Relaxed structures: P63/mmc Ti2AlN(0001) on I4/mcm Zr2Si(211)

11 cells of Ti2AlN(0001) on 2 of Zr2Si(211), with [1-100] along [1-1-1]; the film is strained by +4.6% and +1.7% in the plane and −1.5% along its normal. The learned potential PET-MAD placed the film on the substrate, for up to three pairs of terminations. DFT then relaxed up to 6 Å on each side of the interface, with the rest of the substrate held and the rest of the film rigid, and the same atoms of each slab alone.

The interface (22 Al, 22 N, 20 Si, 44 Ti and 40 Zr atoms), relaxed in r2SCAN+rVV10:
148
Lattice="5.3747 0 0 2.417 16.6789 0 0 0 38.4" pbc="T T F"
Si 4.585 1.375 6.927
Si 3.107 9.715 6.927
Zr 1.846 5.224 7.231
Zr 5.742 13.563 7.231
Zr 4.458 7.318 7.497
Zr 2.979 15.658 7.497
Zr 1.863 1.847 7.587
Zr 5.758 10.186 7.587
Zr 4.445 3.989 7.944
Zr 2.966 12.328 7.944
Si 1.794 7.863 8.083
Si 5.69 16.202 8.083
Si 5.83 5.917 9.459
Si 4.351 14.256 9.459
Zr 4.662 1.396 9.705
Zr 3.183 9.736 9.705
Zr 1.864 3.541 10.003
Zr 5.76 11.881 10.003
Zr 3.146 6.415 10.128
Zr 7.042 14.755 10.128
Zr 1.865 0.209 10.466
Zr 5.761 8.549 10.466
Si 4.549 4.034 10.742
Si 3.071 12.374 10.742
Si 3.247 2.134 12.027
Si 1.768 10.473 12.027
Zr 5.95 5.95 12.266
Zr 4.471 14.29 12.266
Zr 3.156 8.082 12.6
Zr 7.052 16.421 12.6
Zr 0.559 2.621 12.745
Zr 4.455 10.96 12.745
Zr 3.14 4.752 13.079
Zr 7.036 13.091 13.079
Si 1.948 0.229 13.318
Si 5.844 8.569 13.318
Si 4.521 6.651 14.616
Si 3.075 15.006 14.622
Zr 3.388 2.131 14.856
Zr 1.794 10.479 14.874
Zr 5.947 4.263 15.182
Zr 4.439 12.594 15.192
Zr 1.822 7.152 15.306
Zr 5.762 15.505 15.34
Zr 4.348 9.28 15.629
Zr 0.613 0.95 15.684
Si 3.261 4.74 15.849
Si 7.167 13.135 15.817
Si 2.026 2.831 17.247
Si 5.679 11.111 17.279
Zr 4.468 6.667 17.489
Zr 3.174 14.975 17.499
Zr 3.469 0.424 17.831
Zr 1.625 8.73 17.771
Zr 4.694 3.395 17.866
Zr 3.012 11.699 17.855
Zr 1.699 5.473 17.987
Zr 5.791 13.758 18.024
Si 4.278 9.336 18.406
Si 0.753 0.95 18.46
Ti 2.368 3.493 20.222
Ti 5.153 11.116 20.243
Ti 5.064 5.032 20.369
Ti 5.17 8.05 20.408
Ti 2.493 9.62 20.436
Ti 2.302 12.713 20.44
Ti 7.505 15.72 20.411
Ti 2.379 0.463 20.509
Ti 5.012 2.003 20.508
Ti 2.422 6.569 20.469
Ti 4.906 14.177 20.535
N 3.249 2.019 21.548
N 0.599 3.527 21.516
N 3.273 5.022 21.505
N 6.011 6.542 21.544
N 3.341 8.1 21.541
N 6.007 9.609 21.504
N 3.288 11.145 21.524
N 5.895 12.64 21.546
N 0.61 0.498 21.616
N 3.118 14.177 21.563
N 5.78 15.672 21.609
Ti 4.207 9.622 22.648
Ti 6.816 11.129 22.646
Ti 4.221 0.498 22.717
Ti 1.514 2.044 22.676
Ti 4.154 3.547 22.66
Ti 1.505 5.023 22.651
Ti 4.205 6.561 22.656
Ti 1.514 8.095 22.674
Ti 4.111 12.609 22.668
Ti 6.735 14.151 22.704
Ti 3.975 15.664 22.714
Al 2.496 0.519 24.888
Al 5.158 2.035 24.888
Al 2.446 3.551 24.888
Al 5.109 5.067 24.888
Al 2.397 6.584 24.888
Al 5.06 8.1 24.888
Al 2.348 9.616 24.888
Al 5.011 11.132 24.888
Al 2.299 12.649 24.888
Al 4.962 14.165 24.888
Al 7.625 15.681 24.888
Ti 4.281 0.514 27.071
Ti 1.569 2.031 27.071
Ti 4.232 3.547 27.071
Ti 1.52 5.063 27.071
Ti 4.183 6.579 27.071
Ti 1.471 8.096 27.071
Ti 4.134 9.612 27.071
Ti 6.796 11.128 27.071
Ti 4.085 12.645 27.071
Ti 6.747 14.161 27.071
Ti 4.035 15.677 27.071
N 0.696 0.514 28.19
N 3.359 2.03 28.19
N 0.647 3.546 28.19
N 3.309 5.062 28.19
N 5.972 6.579 28.19
N 3.26 8.095 28.19
N 5.923 9.611 28.19
N 3.211 11.127 28.19
N 5.874 12.644 28.19
N 3.162 14.16 28.19
N 5.825 15.676 28.19
Ti 2.485 0.515 29.33
Ti 5.148 2.031 29.33
Ti 2.436 3.547 29.33
Ti 5.099 5.064 29.33
Ti 2.387 6.58 29.33
Ti 5.05 8.096 29.33
Ti 2.338 9.612 29.33
Ti 5 11.129 29.33
Ti 2.288 12.645 29.33
Ti 4.951 14.161 29.33
Ti 7.614 15.677 29.33
Al 4.252 0.507 31.532
Al 1.54 2.023 31.532
Al 4.203 3.539 31.532
Al 1.491 5.055 31.532
Al 4.154 6.572 31.532
Al 1.442 8.088 31.532
Al 4.104 9.604 31.532
Al 6.767 11.12 31.532
Al 4.055 12.637 31.532
Al 6.718 14.153 31.532
Al 4.006 15.669 31.532

The strained slab of P63/mmc Ti2AlN(0001) alone (22 Al, 22 N and 44 Ti atoms), relaxed in r2SCAN+rVV10:
88
Lattice="5.3747 0 0 2.417 16.6789 0 0 0 25.6" pbc="T T F"
Ti 2.46 0.508 7.244
Ti 5.122 2.025 7.244
Ti 2.411 3.541 7.244
Ti 5.073 5.057 7.244
Ti 2.362 6.574 7.244
Ti 5.024 8.09 7.244
Ti 2.312 9.606 7.244
Ti 4.975 11.122 7.244
Ti 2.263 12.639 7.244
Ti 4.926 14.155 7.244
Ti 7.589 15.671 7.244
N 0.669 0.509 8.328
N 3.332 2.026 8.328
N 0.62 3.542 8.328
N 3.283 5.058 8.328
N 5.945 6.574 8.328
N 3.233 8.091 8.328
N 5.896 9.607 8.328
N 3.184 11.123 8.328
N 5.847 12.64 8.328
N 3.135 14.156 8.328
N 5.798 15.672 8.328
Ti 4.25 0.509 9.466
Ti 1.538 2.026 9.466
Ti 4.201 3.542 9.466
Ti 1.489 5.058 9.466
Ti 4.152 6.574 9.466
Ti 1.44 8.091 9.466
Ti 4.103 9.607 9.466
Ti 6.766 11.123 9.466
Ti 4.054 12.639 9.466
Ti 6.716 14.156 9.466
Ti 4.005 15.672 9.466
Al 2.473 0.519 11.683
Al 5.135 2.036 11.683
Al 2.424 3.552 11.683
Al 5.086 5.068 11.683
Al 2.374 6.585 11.683
Al 5.037 8.101 11.683
Al 2.325 9.617 11.683
Al 4.988 11.133 11.683
Al 2.276 12.65 11.683
Al 4.939 14.166 11.683
Al 7.602 15.682 11.683
Ti 4.258 0.515 13.866
Ti 1.546 2.031 13.866
Ti 4.209 3.548 13.866
Ti 1.497 5.064 13.866
Ti 4.16 6.58 13.866
Ti 1.448 8.097 13.866
Ti 4.111 9.613 13.866
Ti 6.773 11.129 13.866
Ti 4.061 12.645 13.866
Ti 6.724 14.162 13.866
Ti 4.012 15.678 13.866
N 0.673 0.515 14.985
N 3.336 2.031 14.985
N 0.624 3.547 14.985
N 3.286 5.063 14.985
N 5.949 6.58 14.985
N 3.237 8.096 14.985
N 5.9 9.612 14.985
N 3.188 11.128 14.985
N 5.851 12.645 14.985
N 3.139 14.161 14.985
N 5.802 15.677 14.985
Ti 2.462 0.516 16.125
Ti 5.125 2.032 16.125
Ti 2.413 3.548 16.125
Ti 5.076 5.064 16.125
Ti 2.364 6.581 16.125
Ti 5.027 8.097 16.125
Ti 2.315 9.613 16.125
Ti 4.977 11.13 16.125
Ti 2.265 12.646 16.125
Ti 4.928 14.162 16.125
Ti 7.591 15.678 16.125
Al 4.229 0.507 18.328
Al 1.517 2.024 18.328
Al 4.18 3.54 18.328
Al 1.468 5.056 18.328
Al 4.131 6.572 18.328
Al 1.419 8.089 18.328
Al 4.082 9.605 18.328
Al 6.744 11.121 18.328
Al 4.032 12.638 18.328
Al 6.695 14.154 18.328
Al 3.983 15.67 18.328

The interface (22 Al, 22 N, 20 Si, 44 Ti and 40 Zr atoms), relaxed in r2SCAN+rVV10:
148
Lattice="5.3747 0 0 2.417 16.6789 0 0 0 38.4" pbc="T T F"
Si 4.585 1.375 7.08
Si 3.107 9.715 7.08
Zr 1.846 5.224 7.384
Zr 5.742 13.563 7.384
Zr 4.458 7.318 7.65
Zr 2.979 15.658 7.65
Zr 1.863 1.847 7.74
Zr 5.758 10.186 7.74
Zr 4.445 3.989 8.096
Zr 2.966 12.328 8.096
Si 1.794 7.863 8.236
Si 5.69 16.202 8.236
Si 5.83 5.917 9.611
Si 4.351 14.256 9.611
Zr 4.662 1.396 9.857
Zr 3.183 9.736 9.857
Zr 1.864 3.541 10.156
Zr 5.76 11.881 10.156
Zr 3.146 6.415 10.281
Zr 7.042 14.755 10.281
Zr 1.865 0.209 10.619
Zr 5.761 8.549 10.619
Si 4.549 4.034 10.895
Si 3.071 12.374 10.895
Si 3.247 2.134 12.18
Si 1.768 10.473 12.18
Zr 5.95 5.95 12.419
Zr 4.471 14.29 12.419
Zr 3.156 8.082 12.753
Zr 7.052 16.421 12.753
Zr 0.559 2.621 12.898
Zr 4.455 10.96 12.898
Zr 3.14 4.752 13.232
Zr 7.036 13.091 13.232
Si 1.948 0.229 13.471
Si 5.844 8.569 13.471
Si 4.565 6.664 14.764
Si 3.029 15.013 14.777
Zr 3.347 2.136 14.983
Zr 1.887 10.488 14.992
Zr 5.964 4.269 15.347
Zr 4.422 12.623 15.352
Zr 1.88 7.146 15.469
Zr 5.706 15.472 15.48
Zr 0.526 0.958 15.815
Zr 4.472 9.297 15.779
Si 3.313 4.752 16.001
Si 7.098 13.096 16.053
Si 1.957 2.837 17.341
Si 5.851 11.199 17.313
Zr 4.693 6.698 17.627
Zr 2.969 15.031 17.621
Zr 3.209 0.373 17.83
Zr 1.976 8.809 17.916
Zr 3.142 11.684 18.002
Zr 4.613 3.411 18.09
Zr 1.951 5.476 18.196
Zr 5.601 13.773 18.377
Si 4.632 9.329 18.477
Si 0.483 0.993 18.607
Al 5.952 11.355 20.017
Al 2.925 13.413 20.188
Al 6.744 15.765 20.227
Al 4.061 15.904 20.179
Al 3.237 7.215 20.269
Al 5.986 8.258 20.35
Al 3.419 1.606 20.373
Al 0.887 2.845 20.401
Al 5.615 5.547 20.363
Al 3.114 10.069 20.386
Al 3.233 4.278 20.458
Ti 5.017 13.264 22.309
Ti 2.305 11.73 22.411
Ti 5.243 1.098 22.529
Ti 2.321 5.672 22.526
Ti 2.32 8.663 22.538
Ti 5.022 10.163 22.485
Ti 2.397 14.791 22.513
Ti 2.456 2.672 22.621
Ti 5.063 4.122 22.593
Ti 4.996 7.139 22.566
Ti 5.085 16.343 22.565
N 4.128 11.743 23.525
N 6.806 13.253 23.55
N 4.123 8.695 23.65
N 6.812 10.222 23.612
N 4.153 14.758 23.596
N 1.639 1.109 23.674
N 4.265 2.609 23.708
N 1.509 4.162 23.709
N 4.146 5.652 23.695
N 1.441 7.181 23.687
N 6.809 16.277 23.687
Ti 3.229 10.24 24.739
Ti 5.911 11.751 24.706
Ti 3.242 13.229 24.706
Ti 5.903 14.727 24.735
Ti 3.427 1.101 24.811
Ti 0.675 2.617 24.815
Ti 3.319 4.154 24.825
Ti 5.976 5.669 24.816
Ti 3.257 7.188 24.805
Ti 5.925 8.72 24.784
Ti 3.197 16.267 24.78
Al 5.167 1.103 26.985
Al 2.455 2.619 26.985
Al 5.117 4.136 26.985
Al 2.405 5.652 26.985
Al 5.068 7.168 26.985
Al 2.356 8.684 26.985
Al 5.019 10.201 26.985
Al 2.307 11.717 26.985
Al 4.97 13.233 26.985
Al 2.258 14.749 26.985
Al 4.921 16.266 26.985
Ti 3.385 1.108 29.191
Ti 0.673 2.624 29.191
Ti 3.336 4.141 29.191
Ti 5.999 5.657 29.191
Ti 3.287 7.173 29.191
Ti 5.95 8.69 29.191
Ti 3.238 10.206 29.191
Ti 5.9 11.722 29.191
Ti 3.188 13.238 29.191
Ti 5.851 14.755 29.191
Ti 3.139 16.271 29.191
N 1.596 1.108 30.29
N 4.259 2.624 30.29
N 1.547 4.141 30.29
N 4.21 5.657 30.29
N 1.498 7.173 30.29
N 4.161 8.69 30.29
N 6.824 10.206 30.29
N 4.112 11.722 30.29
N 6.774 13.238 30.29
N 4.062 14.755 30.29
N 6.725 16.271 30.29
Ti 5.177 1.111 31.395
Ti 2.466 2.628 31.395
Ti 5.128 4.144 31.395
Ti 2.416 5.66 31.395
Ti 5.079 7.177 31.395
Ti 2.367 8.693 31.395
Ti 5.03 10.209 31.395
Ti 2.318 11.725 31.395
Ti 4.981 13.242 31.395
Ti 2.269 14.758 31.395
Ti 4.932 16.274 31.395

The strained slab of P63/mmc Ti2AlN(0001) alone (22 Al, 22 N and 44 Ti atoms), relaxed in r2SCAN+rVV10:
88
Lattice="5.3747 0 0 2.417 16.6789 0 0 0 25.6" pbc="T T F"
Al 3.436 1.153 7.266
Al 0.723 2.67 7.266
Al 3.386 4.186 7.266
Al 6.049 5.702 7.266
Al 3.337 7.218 7.266
Al 6 8.735 7.266
Al 3.288 10.25 7.266
Al 5.951 11.767 7.265
Al 3.239 13.284 7.266
Al 5.902 14.8 7.266
Al 3.189 16.316 7.266
Ti 2.502 2.663 9.45
Ti 5.115 7.211 9.45
Ti 2.354 11.76 9.45
Ti 4.968 16.309 9.45
Ti 5.214 1.146 9.45
Ti 5.165 4.179 9.45
Ti 2.452 5.695 9.45
Ti 2.403 8.727 9.45
Ti 5.066 10.244 9.45
Ti 5.017 13.276 9.45
Ti 2.305 14.793 9.45
N 1.631 1.144 10.595
N 4.293 2.661 10.595
N 1.581 4.177 10.595
N 4.244 5.693 10.595
N 1.532 7.209 10.595
N 4.195 8.726 10.595
N 6.858 10.242 10.595
N 4.146 11.758 10.595
N 6.809 13.274 10.595
N 4.097 14.791 10.595
N 6.759 16.307 10.595
Ti 3.424 1.144 11.716
Ti 0.712 2.66 11.716
Ti 3.375 4.176 11.716
Ti 6.037 5.692 11.717
Ti 3.325 7.209 11.717
Ti 5.988 8.725 11.716
Ti 3.276 10.241 11.716
Ti 5.939 11.757 11.716
Ti 3.227 13.274 11.716
Ti 5.89 14.79 11.716
Ti 3.178 16.306 11.716
Al 5.199 1.135 13.917
Al 2.487 2.651 13.917
Al 5.149 4.167 13.917
Al 2.438 5.684 13.917
Al 5.1 7.2 13.917
Al 2.388 8.716 13.917
Al 5.051 10.232 13.917
Al 2.339 11.749 13.917
Al 5.002 13.265 13.917
Al 2.29 14.781 13.917
Al 4.953 16.297 13.917
Ti 3.417 1.14 16.123
Ti 0.705 2.656 16.123
Ti 3.368 4.173 16.123
Ti 6.031 5.689 16.123
Ti 3.319 7.205 16.123
Ti 5.982 8.721 16.123
Ti 3.27 10.238 16.123
Ti 5.933 11.754 16.123
Ti 3.221 13.27 16.123
Ti 5.883 14.787 16.123
Ti 3.171 16.303 16.123
N 1.628 1.14 17.223
N 4.291 2.656 17.223
N 1.579 4.173 17.223
N 4.242 5.689 17.223
N 1.53 7.205 17.223
N 4.193 8.722 17.223
N 6.856 10.238 17.223
N 4.144 11.754 17.223
N 6.806 13.27 17.223
N 4.095 14.787 17.223
N 6.757 16.303 17.223
Ti 5.21 1.143 18.328
Ti 2.498 2.66 18.328
Ti 5.16 4.176 18.328
Ti 2.449 5.692 18.328
Ti 5.111 7.208 18.328
Ti 2.399 8.725 18.328
Ti 5.062 10.241 18.328
Ti 2.35 11.757 18.328
Ti 5.013 13.273 18.328
Ti 2.301 14.79 18.328
Ti 4.964 16.306 18.328
